Relaxed structures from a DFT study of Ti on Zr's site in free-standing monolayer 1T-ZrSe2

They can include metastable forms and reference structures, such as a clean host or a free molecule. Learned potentials proposed many of the starting structures, and made any amorphous part.

A slab (Se72TiZr35, charge +2), relaxed in HSE06:
108
Lattice="22.7534 0 0 -11.3767 19.705 0 0 0 19" pbc="T T F"
Se -0.031 10.948 7.845
Se 3.801 10.943 7.819
Se 1.88 14.259 7.846
Se 1.645 0.422 7.887
Se 9.465 1.095 7.941
Se 7.554 4.349 7.942
Se -1.941 7.63 7.908
Se 1.873 7.635 7.866
Se 5.707 7.639 7.854
Se 9.489 7.659 7.925
Se -3.815 10.937 7.912
Se 7.615 10.944 7.854
Se 11.387 10.99 7.944
Se 15.16 10.961 7.942
Se -1.917 14.243 7.899
Se 5.701 14.266 7.869
Se -0.002 17.54 7.913
Se 3.798 17.572 7.912
Se 11.835 18.075 7.889
Se 5.597 1.054 7.995
Se 13.287 1.107 7.97
Se 17.108 1.095 8.023
Se 0.04 4.294 8.043
Se 3.685 4.3 7.994
Se 18.98 4.341 8.02
Se 11.375 4.372 7.958
Se 15.186 4.369 7.997
Se 17.06 7.647 7.968
Se 13.277 7.669 7.958
Se -5.685 14.238 7.961
Se 13.263 14.332 7.999
Se 9.495 14.365 7.998
Se -7.493 17.463 8.045
Se -3.797 17.509 7.96
Se 7.679 17.522 8.049
Se 20.949 1.043 8.17
Zr -0.068 6.642 9.438
Zr 3.838 6.627 9.395
Zr -1.918 9.882 9.447
Zr 1.884 9.866 9.365
Zr 5.683 9.855 9.4
Zr 0.006 13.133 9.411
Zr 3.774 13.14 9.366
Zr 7.556 13.067 9.398
Zr 1.859 16.425 9.45
Zr 5.59 16.444 9.442
Zr 11.389 0.007 9.51
Zr 5.679 3.27 9.524
Zr 9.471 3.285 9.512
Zr 13.261 3.293 9.54
Zr 7.601 6.557 9.485
Zr 11.378 6.567 9.503
Zr 15.155 6.575 9.538
Zr 9.498 9.843 9.486
Zr 17.065 9.838 9.51
Zr 13.267 9.861 9.513
Zr -7.559 13.106 9.497
Zr -3.78 13.133 9.483
Zr 11.385 13.151 9.529
Zr -1.887 16.413 9.483
Zr -3.753 19.7 9.495
Zr 15.165 0.025 9.559
Zr 18.952 0.021 9.619
Zr 17.051 3.293 9.586
Zr 20.834 3.284 9.615
Zr 18.938 6.56 9.554
Zr -5.634 16.39 9.586
Zr -9.367 16.411 9.655
Zr -7.519 19.613 9.654
Ti 22.685 0.041 9.824
Zr 1.88 3.542 9.761
Zr 9.249 16.304 9.768
Se 5.658 5.501 11.021
Se 0.026 8.78 10.991
Se 3.784 8.777 10.962
Se 7.553 8.776 11
Se -1.856 12.026 11.017
Se 1.911 12.033 10.951
Se 5.667 12.039 10.964
Se 9.441 12.053 11.024
Se 0.032 15.299 11.017
Se 3.785 15.293 10.994
Se 0.05 2.139 11.136
Se 3.739 2.157 11.07
Se 7.564 2.182 11.071
Se 11.355 2.185 11.079
Se 15.151 2.188 11.123
Se -1.873 5.521 11.099
Se 9.46 5.48 11.061
Se 13.252 5.486 11.091
Se 17.058 5.491 11.121
Se 1.903 5.631 11.138
Se -3.776 8.787 11.06
Se 11.36 8.772 11.062
Se 15.162 8.778 11.079
Se -5.682 12.05 11.063
Se 13.269 12.063 11.073
Se 7.45 15.24 11.142
Se -7.53 15.302 11.147
Se -3.708 15.278 11.09
Se 11.379 15.389 11.074
Se -5.64 18.577 11.146
Se -1.901 18.601 11.062
Se 1.878 18.582 11.062
Se 5.66 18.567 11.104
Se 9.552 18.594 11.138
Se 18.953 2.196 11.181
Se -9.537 18.644 11.164

A slab (Se72TiZr35), relaxed in HSE06:
108
Lattice="22.7534 0 0 -11.3767 19.705 0 0 0 19" pbc="T T F"
Se 5.661 1.086 7.937
Se 9.472 1.088 7.93
Se 13.281 1.089 7.933
Se 17.091 1.087 7.943
Se 3.768 4.361 7.944
Se 7.575 4.373 7.927
Se 11.378 4.374 7.924
Se 15.179 4.374 7.933
Se 18.985 4.362 7.95
Se 1.887 7.653 7.949
Se 5.676 7.658 7.932
Se 9.477 7.663 7.92
Se 13.279 7.663 7.924
Se 17.076 7.658 7.939
Se -3.788 10.946 7.939
Se -0.001 10.943 7.941
Se 3.787 10.947 7.935
Se 7.581 10.957 7.925
Se 11.378 10.956 7.921
Se 15.173 10.957 7.93
Se -5.691 14.239 7.937
Se -1.898 14.232 7.935
Se 1.896 14.232 7.935
Se 5.69 14.242 7.936
Se 9.485 14.262 7.931
Se 13.269 14.261 7.932
Se -7.594 17.523 7.942
Se -3.801 17.516 7.937
Se 0 17.514 7.933
Se 3.802 17.517 7.94
Se 7.596 17.523 7.944
Se 1.806 1.045 7.992
Se 20.945 1.047 7.995
Se -0.001 4.366 7.958
Se -1.89 7.653 7.953
Se 11.376 17.623 7.987
Zr 3.761 0 9.509
Zr 7.574 0.001 9.495
Zr 11.377 0 9.491
Zr 15.181 0.001 9.5
Zr 18.994 0.001 9.512
Zr -1.877 3.251 9.526
Zr 1.874 3.254 9.521
Zr 5.674 3.277 9.49
Zr 9.476 3.283 9.484
Zr 13.276 3.282 9.488
Zr 17.076 3.28 9.496
Zr -3.785 6.555 9.508
Zr 0 6.555 9.525
Zr 3.785 6.556 9.502
Zr 7.58 6.566 9.483
Zr 11.377 6.568 9.479
Zr 15.172 6.567 9.491
Zr -1.896 9.849 9.506
Zr 1.895 9.848 9.503
Zr -5.687 9.851 9.495
Zr 5.687 9.852 9.489
Zr 9.481 9.856 9.478
Zr 13.272 9.858 9.482
Zr -7.588 13.145 9.493
Zr -3.794 13.14 9.497
Zr 0.001 13.136 9.497
Zr 3.795 13.138 9.495
Zr 7.59 13.145 9.487
Zr 11.375 13.151 9.481
Zr -9.494 16.445 9.507
Zr -5.698 16.429 9.504
Zr -1.9 16.422 9.496
Zr 1.898 16.423 9.496
Zr 5.696 16.428 9.506
Zr 9.49 16.45 9.511
Ti -11.372 19.694 9.504
Se 0.002 2.083 11.04
Se 11.375 2.191 11.048
Se 9.48 5.474 11.042
Se 13.27 5.474 11.047
Se 7.588 8.758 11.043
Se 11.375 8.76 11.04
Se 15.165 8.759 11.05
Se 5.696 12.045 11.05
Se 9.483 12.046 11.043
Se 13.268 12.046 11.045
Se -9.57 18.66 11.03
Se 9.57 18.659 11.033
Se 3.791 2.183 11.07
Se 7.581 2.19 11.05
Se 15.172 2.191 11.056
Se 18.964 2.183 11.076
Se -1.894 5.456 11.08
Se 1.896 5.455 11.077
Se 5.69 5.469 11.052
Se 17.064 5.468 11.06
Se -3.796 8.755 11.063
Se 0.001 8.757 11.07
Se 3.796 8.754 11.057
Se -5.696 12.047 11.055
Se -1.898 12.044 11.06
Se 1.898 12.044 11.058
Se -7.598 15.34 11.062
Se -3.795 15.329 11.058
Se 0 15.329 11.056
Se 3.795 15.328 11.058
Se 7.598 15.337 11.062
Se 11.378 15.33 11.061
Se -5.706 18.615 11.064
Se -1.901 18.614 11.053
Se 1.899 18.613 11.055
Se 5.705 18.615 11.067

A slab (Se72TiZr35, charge -1, net moment 1 μB), relaxed in r2SCAN+rVV10:
108
Lattice="22.7573 0 0 -11.3786 19.7084 0 0 0 19" pbc="T T F"
Se 5.672 1.082 7.926
Se 9.478 1.085 7.931
Se 13.281 1.085 7.933
Se 17.086 1.082 7.932
Se -0.001 4.375 7.929
Se 3.772 4.37 7.928
Se 7.579 4.375 7.917
Se 11.379 4.376 7.919
Se 15.18 4.375 7.921
Se 18.984 4.371 7.932
Se 1.886 7.661 7.95
Se 5.678 7.665 7.931
Se 9.479 7.667 7.918
Se 13.279 7.666 7.92
Se 17.079 7.664 7.934
Se -3.786 10.952 7.949
Se 3.786 10.953 7.949
Se 7.58 10.959 7.932
Se 11.379 10.958 7.919
Se 15.178 10.958 7.932
Se -5.687 14.242 7.948
Se 9.48 14.257 7.929
Se 13.278 14.255 7.928
Se -7.587 17.519 7.924
Se -3.799 17.512 7.948
Se 0.001 17.511 7.948
Se 7.59 17.522 7.93
Se 1.826 1.052 7.953
Se 20.931 1.055 7.961
Se -1.888 7.661 7.951
Se 0.001 10.949 7.958
Se -1.895 14.233 7.957
Se 1.897 14.233 7.958
Se 5.688 14.245 7.951
Se 3.801 17.513 7.951
Se 11.381 17.6 7.954
Ti 0 0 9.5
Zr 3.732 0 9.495
Zr 7.562 0 9.497
Zr 11.379 0 9.5
Zr 15.196 0 9.502
Zr 19.024 0 9.503
Zr -1.867 3.232 9.502
Zr 1.862 3.225 9.498
Zr 5.661 3.27 9.473
Zr 9.473 3.281 9.481
Zr 13.282 3.28 9.482
Zr 17.093 3.271 9.48
Zr -3.78 6.549 9.503
Zr 0.001 6.538 9.526
Zr 3.779 6.545 9.499
Zr 7.575 6.566 9.479
Zr 11.377 6.57 9.476
Zr 15.178 6.566 9.483
Zr -1.895 9.845 9.52
Zr 1.898 9.843 9.522
Zr -5.689 9.854 9.501
Zr 5.689 9.854 9.5
Zr 9.48 9.864 9.479
Zr 13.274 9.864 9.482
Zr -3.8 13.143 9.519
Zr 0.002 13.138 9.526
Zr 3.803 13.142 9.521
Zr -7.597 13.159 9.499
Zr 7.6 13.164 9.501
Zr 11.377 13.171 9.475
Zr -5.716 16.439 9.52
Zr -1.904 16.428 9.518
Zr 1.905 16.428 9.519
Zr 5.716 16.438 9.527
Zr -9.513 16.475 9.496
Zr 9.516 16.484 9.499
Se -0.002 2.108 11.044
Se 7.577 2.196 11.048
Se 5.691 5.464 11.049
Se 9.481 5.475 11.043
Se 13.274 5.475 11.044
Se 11.378 8.76 11.043
Se 13.266 12.048 11.05
Se -9.553 18.654 11.037
Se 9.552 18.656 11.045
Se 3.789 2.186 11.069
Se 11.378 2.197 11.052
Se 15.178 2.196 11.053
Se 18.967 2.188 11.075
Se -1.899 5.453 11.073
Se 1.899 5.45 11.07
Se 17.066 5.466 11.053
Se 0 8.75 11.083
Se 3.799 8.749 11.068
Se -3.799 8.751 11.07
Se 7.593 8.755 11.052
Se 15.165 8.756 11.053
Se -5.701 12.045 11.068
Se -1.9 12.042 11.082
Se 1.9 12.042 11.083
Se 5.701 12.043 11.069
Se 9.492 12.048 11.051
Se -7.606 15.339 11.068
Se -3.8 15.333 11.08
Se 0 15.333 11.081
Se 3.801 15.334 11.083
Se 7.608 15.339 11.071
Se 11.38 15.334 11.07
Se -5.708 18.626 11.067
Se -1.903 18.624 11.067
Se 1.901 18.623 11.069
Se 5.707 18.627 11.073

A slab (Se72TiZr35, charge -1, net moment 1 μB), relaxed in HSE06:
108
Lattice="22.7534 0 0 -11.3767 19.705 0 0 0 19" pbc="T T F"
Se 1.861 1.079 7.922
Se 5.674 1.076 7.931
Se 9.477 1.08 7.933
Se 13.277 1.08 7.934
Se 17.08 1.076 7.932
Se 20.892 1.078 7.923
Se 0 4.394 7.907
Se 3.787 4.383 7.91
Se 7.582 4.378 7.911
Se 11.377 4.376 7.914
Se 15.172 4.378 7.912
Se 18.966 4.383 7.911
Se -1.892 7.671 7.939
Se 1.891 7.671 7.939
Se 5.682 7.67 7.929
Se 9.478 7.667 7.92
Se 13.275 7.667 7.921
Se 17.072 7.67 7.929
Se 7.58 10.958 7.941
Se 11.377 10.955 7.932
Se 15.173 10.958 7.94
Se -3.788 10.956 7.951
Se 0 10.954 7.956
Se 3.788 10.956 7.951
Se -5.688 14.242 7.963
Se -1.896 14.235 7.965
Se 1.897 14.235 7.965
Se 5.688 14.242 7.964
Se 9.48 14.252 7.958
Se 13.273 14.252 7.958
Se -7.598 17.504 7.956
Se -3.802 17.503 7.957
Se 0 17.504 7.955
Se 3.803 17.503 7.958
Se 7.598 17.504 7.957
Se 11.376 17.568 7.993
Ti 0 0 9.5
Zr 3.683 0.001 9.498
Zr 7.542 0 9.499
Zr 11.377 0 9.499
Zr 15.211 0 9.5
Zr 19.07 -0.001 9.502
Zr 1.872 3.235 9.455
Zr 20.882 3.235 9.455
Zr 5.668 3.265 9.457
Zr 9.474 3.272 9.469
Zr 13.28 3.273 9.469
Zr 17.086 3.264 9.459
Zr 0 6.547 9.504
Zr 3.782 6.55 9.488
Zr -3.782 6.55 9.489
Zr 7.577 6.562 9.476
Zr 11.377 6.564 9.474
Zr 15.176 6.561 9.477
Zr -1.896 9.848 9.512
Zr 1.896 9.847 9.512
Zr -5.688 9.853 9.499
Zr 5.688 9.852 9.5
Zr 9.48 9.858 9.486
Zr 13.273 9.857 9.487
Zr -3.8 13.144 9.522
Zr 0 13.141 9.525
Zr 3.799 13.143 9.523
Zr -7.595 13.155 9.51
Zr 7.595 13.155 9.512
Zr 11.377 13.157 9.496
Zr -5.709 16.441 9.541
Zr -1.904 16.432 9.529
Zr 1.903 16.432 9.53
Zr 5.708 16.44 9.542
Zr -9.505 16.47 9.545
Zr 9.504 16.469 9.545
Se 0 2.137 11.007
Se 3.779 2.201 11.042
Se 7.574 2.202 11.041
Se 11.377 2.201 11.043
Se 15.179 2.202 11.042
Se 18.975 2.201 11.044
Se -1.896 5.453 11.042
Se 1.897 5.454 11.042
Se 5.689 5.463 11.035
Se 9.48 5.47 11.033
Se 13.273 5.47 11.034
Se 17.064 5.463 11.036
Se 7.589 8.749 11.048
Se 15.165 8.749 11.048
Se 11.377 8.751 11.043
Se -3.796 8.747 11.059
Se 3.797 8.747 11.058
Se 0 8.751 11.067
Se -5.695 12.035 11.07
Se -1.899 12.038 11.078
Se 1.898 12.038 11.078
Se 5.694 12.035 11.07
Se 9.485 12.033 11.061
Se 13.268 12.034 11.06
Se -7.589 15.322 11.089
Se -3.795 15.327 11.087
Se 0 15.329 11.085
Se 3.794 15.327 11.088
Se 7.59 15.322 11.09
Se 11.377 15.31 11.093
Se -9.515 18.627 11.077
Se -5.703 18.629 11.067
Se -1.9 18.625 11.065
Se 1.899 18.625 11.065
Se 5.702 18.629 11.069
Se 9.516 18.626 11.078

A slab (Se72TiZr35, charge -2, net moment 2 μB), relaxed in r2SCAN+rVV10:
108
Lattice="22.7573 0 0 -11.3786 19.7084 0 0 0 19" pbc="T T F"
Se 1.83 1.052 7.949
Se 5.674 1.084 7.919
Se 9.479 1.088 7.929
Se 13.282 1.087 7.929
Se 17.088 1.085 7.937
Se -0.003 4.37 7.934
Se 3.77 4.367 7.93
Se 7.579 4.374 7.919
Se 11.379 4.375 7.924
Se 15.181 4.374 7.929
Se 18.984 4.367 7.941
Se 1.885 7.658 7.943
Se 5.678 7.663 7.929
Se 9.48 7.665 7.914
Se 13.279 7.666 7.924
Se 17.079 7.662 7.933
Se -3.786 10.949 7.947
Se 3.787 10.951 7.944
Se 7.58 10.957 7.93
Se 11.38 10.956 7.92
Se 15.177 10.955 7.933
Se -5.687 14.241 7.941
Se -1.895 14.232 7.944
Se 5.688 14.245 7.939
Se 9.481 14.259 7.926
Se 13.277 14.253 7.919
Se -7.588 17.521 7.919
Se -3.798 17.513 7.942
Se 0.002 17.512 7.944
Se 3.801 17.514 7.949
Se 7.591 17.526 7.93
Se 11.382 17.599 7.947
Se 20.931 1.054 7.964
Se -1.888 7.658 7.952
Se 0 10.946 7.955
Se 1.897 14.234 7.951
Ti 0 0 9.5
Zr 3.737 0.002 9.492
Zr 7.565 0.001 9.496
Zr 11.378 0 9.5
Zr 15.192 0 9.504
Zr 19.02 -0.002 9.512
Zr -1.866 3.235 9.515
Zr 1.859 3.221 9.501
Zr 5.662 3.272 9.476
Zr 9.473 3.283 9.485
Zr 13.281 3.282 9.49
Zr 17.093 3.271 9.49
Zr 0.002 6.539 9.529
Zr 3.778 6.544 9.5
Zr -3.782 6.55 9.509
Zr 7.575 6.567 9.481
Zr 11.376 6.572 9.481
Zr 15.177 6.566 9.491
Zr -1.896 9.845 9.519
Zr 1.899 9.844 9.519
Zr -5.689 9.855 9.504
Zr 5.689 9.855 9.497
Zr 9.479 9.866 9.48
Zr 13.274 9.865 9.487
Zr -3.799 13.143 9.514
Zr 0.002 13.137 9.521
Zr 3.803 13.142 9.517
Zr -7.597 13.159 9.497
Zr 7.601 13.166 9.496
Zr 11.377 13.17 9.474
Zr -5.715 16.439 9.513
Zr -1.903 16.427 9.512
Zr 1.905 16.426 9.515
Zr 5.717 16.437 9.523
Zr -9.513 16.474 9.489
Zr 9.519 16.489 9.497
Se 9.479 5.475 11.049
Se 11.376 8.762 11.048
Se -9.553 18.656 11.038
Se -0.002 2.111 11.055
Se 3.787 2.185 11.071
Se 7.577 2.195 11.051
Se 11.375 2.196 11.056
Se 15.176 2.195 11.06
Se 18.966 2.189 11.084
Se 1.899 5.45 11.074
Se -1.898 5.456 11.086
Se 5.689 5.465 11.059
Se 13.272 5.475 11.058
Se 17.065 5.467 11.063
Se -3.798 8.754 11.074
Se 0.001 8.752 11.083
Se 3.799 8.751 11.067
Se 7.59 8.758 11.053
Se 15.164 8.759 11.059
Se -5.7 12.048 11.073
Se -1.9 12.044 11.081
Se 1.9 12.044 11.086
Se 5.701 12.045 11.067
Se 9.49 12.051 11.056
Se 13.265 12.052 11.052
Se -7.606 15.343 11.064
Se -3.802 15.336 11.074
Se 0 15.334 11.077
Se 3.8 15.334 11.08
Se 7.608 15.341 11.068
Se 11.38 15.34 11.068
Se -5.709 18.625 11.066
Se -1.903 18.622 11.072
Se 1.9 18.621 11.071
Se 5.703 18.624 11.082
Se 9.55 18.657 11.052

A slab (Se72TiZr35, charge -2), relaxed in r2SCAN+rVV10:
108
Lattice="22.7573 0 0 -11.3786 19.7084 0 0 0 19" pbc="T T F"
Se 5.671 1.081 7.926
Se 9.475 1.086 7.931
Se 13.283 1.086 7.932
Se 17.087 1.081 7.93
Se 0 4.373 7.909
Se 3.774 4.369 7.922
Se 7.579 4.375 7.91
Se 11.379 4.377 7.923
Se 15.179 4.375 7.913
Se 18.982 4.369 7.924
Se -1.891 7.66 7.942
Se 1.89 7.66 7.94
Se 5.679 7.663 7.928
Se 9.481 7.667 7.922
Se 13.277 7.667 7.924
Se 17.077 7.664 7.931
Se -3.79 10.953 7.937
Se -0.001 10.951 7.949
Se 3.789 10.954 7.934
Se 7.584 10.961 7.933
Se 11.379 10.96 7.917
Se 15.174 10.961 7.937
Se 5.692 14.244 7.948
Se 9.482 14.258 7.933
Se 13.276 14.257 7.935
Se -7.593 17.519 7.92
Se -3.802 17.514 7.948
Se 0 17.513 7.937
Se 3.802 17.515 7.948
Se 7.593 17.521 7.922
Se 1.81 1.043 7.963
Se 20.945 1.042 7.964
Se -5.692 14.242 7.951
Se -1.897 14.234 7.953
Se 1.896 14.235 7.952
Se 11.379 17.613 7.971
Ti -0.001 -0.001 9.501
Zr 3.744 0 9.496
Zr 7.566 0 9.5
Zr 11.379 0 9.501
Zr 15.191 0 9.501
Zr 19.013 0 9.502
Zr -1.873 3.243 9.491
Zr 1.871 3.242 9.491
Zr 5.663 3.27 9.477
Zr 9.474 3.281 9.484
Zr 13.281 3.281 9.486
Zr 17.091 3.271 9.481
Zr 0 6.542 9.511
Zr -3.783 6.553 9.497
Zr 3.783 6.552 9.494
Zr 7.579 6.565 9.483
Zr 11.379 6.57 9.481
Zr 15.178 6.565 9.487
Zr -1.896 9.846 9.512
Zr 1.896 9.846 9.51
Zr -5.689 9.854 9.502
Zr 5.689 9.854 9.498
Zr 9.482 9.862 9.488
Zr 13.274 9.863 9.491
Zr -3.8 13.144 9.517
Zr 0 13.139 9.521
Zr 3.799 13.144 9.515
Zr -7.596 13.156 9.507
Zr 7.595 13.155 9.503
Zr 11.378 13.167 9.488
Zr -5.713 16.438 9.523
Zr -1.903 16.428 9.517
Zr 1.905 16.427 9.517
Zr 5.715 16.438 9.522
Zr -9.506 16.465 9.506
Zr 9.507 16.465 9.506
Se 0 2.095 11.027
Se 5.686 5.465 11.05
Se 9.481 5.474 11.048
Se -9.566 18.666 11.034
Se 9.568 18.665 11.037
Se 3.785 2.188 11.077
Se 7.576 2.194 11.052
Se 11.378 2.196 11.065
Se 15.18 2.193 11.055
Se 18.973 2.189 11.08
Se -1.896 5.45 11.065
Se 1.897 5.45 11.064
Se 13.274 5.474 11.05
Se 17.071 5.466 11.053
Se -3.795 8.747 11.067
Se 0.001 8.748 11.083
Se 3.795 8.747 11.064
Se 7.588 8.755 11.063
Se 11.377 8.758 11.052
Se 15.168 8.755 11.067
Se -5.699 12.045 11.073
Se -1.897 12.041 11.078
Se 1.899 12.041 11.077
Se 5.699 12.045 11.069
Se 9.487 12.049 11.058
Se 13.268 12.049 11.061
Se -7.606 15.34 11.078
Se -3.801 15.334 11.091
Se 0 15.331 11.079
Se 3.8 15.333 11.09
Se 7.605 15.339 11.075
Se 11.378 15.336 11.089
Se -5.71 18.628 11.072
Se -1.904 18.623 11.07
Se 1.904 18.622 11.07
Se 5.709 18.626 11.074

A slab (Se72TiZr35, charge -2), relaxed in HSE06:
108
Lattice="22.7534 0 0 -11.3767 19.705 0 0 0 19" pbc="T T F"
Se 5.668 1.082 7.931
Se 9.472 1.087 7.934
Se 13.28 1.087 7.933
Se 17.085 1.082 7.931
Se 0.001 4.37 7.92
Se 3.77 4.368 7.933
Se 7.576 4.374 7.916
Se 11.377 4.377 7.925
Se 15.178 4.374 7.916
Se 18.983 4.368 7.932
Se -1.889 7.656 7.95
Se 1.889 7.656 7.95
Se 5.677 7.661 7.935
Se 9.479 7.664 7.925
Se 13.275 7.664 7.926
Se 17.076 7.661 7.934
Se 3.788 10.95 7.938
Se -3.788 10.95 7.939
Se 7.582 10.958 7.933
Se 11.377 10.957 7.915
Se 15.172 10.958 7.934
Se -5.691 14.241 7.949
Se 5.691 14.241 7.947
Se 9.48 14.256 7.93
Se 13.274 14.256 7.931
Se -7.592 17.519 7.918
Se -3.802 17.514 7.949
Se 0 17.511 7.938
Se 3.801 17.514 7.948
Se 7.593 17.519 7.918
Se 1.806 1.043 7.971
Se 20.946 1.044 7.97
Se 0 10.947 7.953
Se -1.896 14.232 7.952
Se 1.896 14.232 7.952
Se 11.376 17.621 7.971
Zr 3.742 -0.001 9.501
Zr 7.563 0.001 9.5
Zr 11.377 0 9.499
Zr 15.191 0.001 9.499
Zr 19.013 0 9.501
Zr -1.87 3.238 9.503
Zr 1.868 3.24 9.505
Zr 5.658 3.268 9.482
Zr 9.471 3.28 9.485
Zr 13.281 3.28 9.485
Zr 17.093 3.269 9.481
Zr -3.78 6.549 9.5
Zr 0 6.536 9.52
Zr 3.781 6.549 9.501
Zr 7.577 6.562 9.485
Zr 11.377 6.568 9.479
Zr 15.177 6.563 9.485
Zr -1.896 9.843 9.514
Zr 1.895 9.843 9.514
Zr -5.688 9.853 9.499
Zr 5.688 9.852 9.499
Zr 9.482 9.862 9.485
Zr 13.272 9.863 9.485
Zr -3.801 13.143 9.513
Zr 0 13.137 9.519
Zr 3.8 13.142 9.513
Zr -7.595 13.156 9.5
Zr 7.595 13.155 9.498
Zr 11.376 13.17 9.481
Zr -5.716 16.438 9.518
Zr -1.905 16.425 9.514
Zr 1.905 16.425 9.513
Zr 5.716 16.438 9.517
Zr -9.504 16.464 9.502
Zr 9.504 16.465 9.503
Ti -11.374 19.7 9.497
Se 0 2.086 11.032
Se 9.48 5.474 11.046
Se 13.273 5.474 11.046
Se 11.376 8.758 11.046
Se -9.571 18.663 11.032
Se 9.57 18.662 11.031
Se 3.786 2.185 11.084
Se 7.576 2.192 11.051
Se 11.377 2.195 11.06
Se 15.178 2.192 11.05
Se 18.968 2.185 11.083
Se -1.897 5.451 11.071
Se 1.898 5.451 11.072
Se 5.686 5.464 11.051
Se 17.067 5.464 11.051
Se -3.795 8.748 11.065
Se 0 8.749 11.085
Se 3.795 8.748 11.065
Se 7.589 8.755 11.06
Se 15.165 8.755 11.06
Se -5.698 12.045 11.065
Se -1.898 12.041 11.073
Se 1.898 12.041 11.073
Se 5.699 12.045 11.064
Se 9.487 12.049 11.05
Se 13.266 12.048 11.051
Se -7.604 15.337 11.07
Se -3.8 15.331 11.084
Se 0 15.328 11.073
Se 3.801 15.331 11.083
Se 7.604 15.336 11.069
Se 11.377 15.334 11.084
Se -5.708 18.623 11.07
Se -1.903 18.618 11.065
Se 1.904 18.618 11.064
Se 5.707 18.622 11.069

A slab (Se72TiZr35, charge +1, net moment 1 μB), relaxed in HSE06:
108
Lattice="22.7534 0 0 -11.3767 19.705 0 0 0 19" pbc="T T F"
Se 5.67 1.1 7.943
Se 9.479 1.1 7.944
Se 13.284 1.1 7.944
Se 17.094 1.096 7.943
Se 0.008 4.38 7.944
Se 3.779 4.373 7.942
Se 7.584 4.385 7.939
Se 11.382 4.385 7.937
Se 15.181 4.384 7.938
Se 18.984 4.374 7.939
Se -1.886 7.666 7.947
Se 1.897 7.666 7.948
Se 5.686 7.668 7.94
Se 9.483 7.672 7.934
Se 13.281 7.672 7.933
Se 17.08 7.668 7.94
Se -3.784 10.959 7.944
Se 0.004 10.957 7.946
Se 3.794 10.959 7.943
Se 7.587 10.965 7.934
Se 11.381 10.963 7.927
Se 15.176 10.966 7.935
Se -1.892 14.244 7.947
Se 1.901 14.244 7.947
Se -5.685 14.251 7.943
Se 5.694 14.251 7.943
Se 9.488 14.265 7.93
Se 13.274 14.264 7.928
Se -7.586 17.538 7.939
Se -3.796 17.527 7.948
Se 0.005 17.525 7.948
Se 3.804 17.526 7.948
Se 7.595 17.534 7.94
Se 1.81 1.054 7.985
Se 20.951 1.054 7.981
Se 11.379 17.633 7.978
Ti 0.012 0.016 9.511
Zr 3.762 0.008 9.511
Zr 7.577 0.011 9.505
Zr 11.382 0.01 9.508
Zr 15.188 0.009 9.506
Zr 19.002 0.008 9.512
Zr -1.875 3.262 9.499
Zr 1.89 3.272 9.508
Zr 5.685 3.285 9.499
Zr 9.484 3.293 9.5
Zr 13.285 3.291 9.5
Zr 17.083 3.287 9.496
Zr -3.778 6.568 9.508
Zr 0.003 6.565 9.515
Zr 3.793 6.57 9.506
Zr 7.587 6.575 9.499
Zr 11.384 6.577 9.494
Zr 15.179 6.577 9.497
Zr -5.682 9.861 9.498
Zr -1.89 9.86 9.509
Zr 1.901 9.858 9.506
Zr 5.693 9.861 9.499
Zr 9.489 9.863 9.492
Zr 13.279 9.867 9.489
Zr 0.004 13.147 9.511
Zr 3.798 13.15 9.505
Zr -7.584 13.157 9.498
Zr -3.792 13.15 9.507
Zr 7.592 13.151 9.496
Zr 11.38 13.158 9.485
Zr -5.695 16.438 9.513
Zr -1.893 16.433 9.51
Zr 1.908 16.433 9.513
Zr 5.708 16.437 9.512
Zr -9.495 16.456 9.488
Zr 9.501 16.453 9.497
Se 0.007 2.094 11.029
Se -9.563 18.667 11.028
Se 9.579 18.667 11.025
Se 3.792 2.195 11.071
Se 7.585 2.2 11.065
Se 11.384 2.202 11.064
Se 15.185 2.2 11.063
Se 18.98 2.196 11.07
Se -1.883 5.46 11.07
Se 1.9 5.461 11.073
Se 5.694 5.479 11.062
Se 9.488 5.484 11.061
Se 13.281 5.485 11.059
Se 17.076 5.476 11.061
Se -3.787 8.761 11.066
Se 0.008 8.763 11.071
Se 3.801 8.762 11.065
Se 7.595 8.769 11.057
Se 11.385 8.771 11.054
Se 15.173 8.769 11.057
Se -5.69 12.055 11.062
Se -1.892 12.051 11.07
Se 1.906 12.05 11.069
Se 5.705 12.055 11.062
Se 9.494 12.058 11.052
Se 13.274 12.058 11.052
Se -3.792 15.338 11.07
Se 0.006 15.337 11.072
Se 3.806 15.337 11.071
Se 7.611 15.348 11.065
Se 11.386 15.344 11.058
Se -7.6 15.351 11.062
Se -5.704 18.626 11.072
Se -1.896 18.625 11.069
Se 1.911 18.624 11.069
Se 5.718 18.626 11.072
